Relaxed surfaces of Sc6Tl2O (Fm-3m)

Miller indices refer to the conventional cell with roughly a = 9.0 Å. A slab's termination, or an adsorbate's site, needn't be the most stable one. Unless it was free, the lattice is the bulk crystal's, which may come from another functional.

A (111) slab (2 O, 12 Sc and 4 Tl atoms, net moment 8 μB), relaxed in r2SCAN with the first 9 atoms held:
18
Lattice="6.3446 0 0 -3.1723 5.4946 0 0 0 23.9656" pbc="T T F"
Tl 0 0 11.335
Sc 3.172 0.009 11.329
Sc 1.594 2.743 11.329
Sc 4.751 2.743 11.329
O 0 3.663 12.63
Sc 0 1.823 13.932
Tl 3.172 1.832 13.925
Sc -1.594 4.583 13.932
Sc 1.594 4.583 13.932
O 0 0 7.867
Sc 1.573 0.908 8.652
Sc 4.771 0.908 8.652
Sc 3.172 3.678 8.652
Tl 0 3.663 8.799
Sc 1.588 0.917 16.493
Sc 4.757 0.917 16.493
Tl 0 3.663 16.487
Sc 3.172 3.661 16.493

A (111) slab (4 O, 24 Sc and 8 Tl atoms, net moment 15.9 μB), relaxed in r2SCAN:
36
Lattice="6.3446 0 0 0 10.9892 0 0 0 25.2607" pbc="T T F"
O 0 10.987 7.873
Sc 1.572 0.922 8.638
Sc 4.772 0.922 8.638
Sc 0 9.168 8.66
Tl 0 3.679 8.779
Sc 3.172 3.683 8.768
Sc 1.586 6.4 8.78
Sc 4.758 6.4 8.78
Tl 3.172 9.14 8.783
Sc 1.584 2.739 11.315
Sc 4.761 2.739 11.315
Sc 0 5.498 11.334
Sc 1.583 8.25 11.325
Sc 4.762 8.25 11.325
Sc 3.172 10.981 11.294
Tl 0 0.004 11.367
Tl 3.172 5.496 11.351
O 0 3.651 12.631
O 3.172 9.169 12.63
Tl 3.172 1.828 13.894
Sc 1.59 4.57 13.936
Sc 4.755 4.57 13.936
Tl 0 7.325 13.91
Sc 3.172 7.323 13.927
Sc 1.589 10.082 13.945
Sc 4.756 10.082 13.945
Sc 0 1.84 13.967
Tl 0 3.681 16.478
Sc 1.586 6.421 16.48
Sc 4.759 6.421 16.48
Sc 0 9.138 16.493
Tl 3.172 9.141 16.481
Sc 1.6 0.909 16.623
Sc 4.744 0.909 16.623
Sc 3.172 3.653 16.601
O 3.172 1.834 17.387

A (100) slab (3 O, 18 Sc and 6 Tl atoms, net moment 11.8 μB), relaxed in r2SCAN with the first 9 atoms held:
27
Lattice="6.3446 0 0 0 6.3446 0 0 0 26.1264" pbc="T T F"
Sc 1.579 1.579 11.936
Sc 4.766 1.579 11.936
O 3.172 3.172 11.936
Sc 1.579 4.766 11.936
Sc 4.766 4.766 11.936
Sc 0 0 14.169
Tl 3.172 0 14.179
Tl 0 3.172 14.179
Sc 3.172 3.172 14.19
O 0 0 7.389
Sc 1.567 1.567 7.5
Sc 4.777 1.567 7.5
Sc 1.567 4.777 7.5
Sc 4.777 4.777 7.5
Sc 0 0 9.716
Tl 3.172 0 9.671
Tl 0 3.172 9.671
Sc 3.172 3.172 9.676
O 0 0 16.45
Sc 1.592 1.592 16.464
Sc 4.753 1.592 16.464
Sc 1.592 4.753 16.464
Sc 4.753 4.753 16.464
Tl 3.172 0 18.564
Tl 0 3.172 18.564
Sc 0 0 18.677
Sc 3.172 3.172 18.84

A (110) slab (4 O, 24 Sc and 8 Tl atoms, net moment 12.1 μB), relaxed in r2SCAN:
36
Lattice="6.3446 0 0 0 8.9726 0 0 0 27.5742" pbc="T T F"
Sc 1.596 0 7.513
Sc 4.749 0 7.513
Sc 3.172 2.401 8.934
Sc 3.172 6.571 8.934
Tl 0 2.17 9.09
Tl 0 6.803 9.09
O 3.172 4.486 9.266
Sc 1.529 4.486 10.545
Sc 4.815 4.486 10.545
Sc 1.611 0 10.642
Sc 4.734 0 10.642
O 0 0 12.226
Sc 0 2.216 12.226
Tl 3.172 2.24 12.187
Tl 3.172 6.732 12.187
Sc 0 6.757 12.226
Sc 1.578 4.486 13.75
Sc 4.766 4.486 13.75
Sc 1.594 0 13.825
Sc 4.751 0 13.825
Sc 3.172 2.27 15.349
O 3.172 4.486 15.348
Sc 3.172 6.702 15.349
Tl 0 2.246 15.387
Tl 0 6.727 15.387
Sc 1.561 4.486 16.932
Sc 4.783 4.486 16.932
Sc 1.643 0 17.029
Sc 4.702 0 17.029
O 0 0 18.308
Tl 3.172 2.316 18.484
Tl 3.172 6.656 18.484
Sc 0 2.085 18.64
Sc 0 6.888 18.64
Sc 1.577 4.486 20.062
Sc 4.768 4.486 20.062

A (311) slab (4 O, 24 Sc and 8 Tl atoms, net moment 14.6 μB), relaxed in r2SCAN:
36
Lattice="6.3446 0 0 -3.1723 10.5213 0 0 0 24.3751" pbc="T T F"
Sc 0 3.138 7.445
Tl 3.172 2.79 7.594
Sc -1.515 8.136 7.554
Sc 1.515 8.136 7.554
O 0 9.502 8.272
Sc 1.591 0.469 8.717
Sc 4.754 0.469 8.717
Sc 3.172 5.606 8.687
Tl 0 5.805 8.822
Sc 1.578 3.323 10.143
Sc 4.767 3.323 10.143
Tl 3.172 8.607 10.157
Sc 0 8.62 10.299
O 3.172 4.78 10.786
Sc 0 0.915 11.503
Tl 3.172 0.953 11.54
Sc -1.614 6.223 11.456
Sc 1.614 6.223 11.456
Tl 0 3.83 12.836
Sc 3.172 3.867 12.872
Sc -1.614 9.081 12.919
Sc 1.614 9.081 12.919
O 0 0.003 13.589
Sc 0 6.683 14.076
Sc 1.594 1.459 14.232
Sc 4.75 1.459 14.232
Tl 3.172 6.697 14.218
Tl 0 9.499 15.553
Sc 1.582 4.313 15.658
Sc 4.763 4.313 15.658
Sc 3.172 9.698 15.688
O 0 5.802 16.103
Tl 0 1.993 16.781
Sc -1.515 7.168 16.821
Sc 1.515 7.168 16.821
Sc 3.172 1.644 16.93
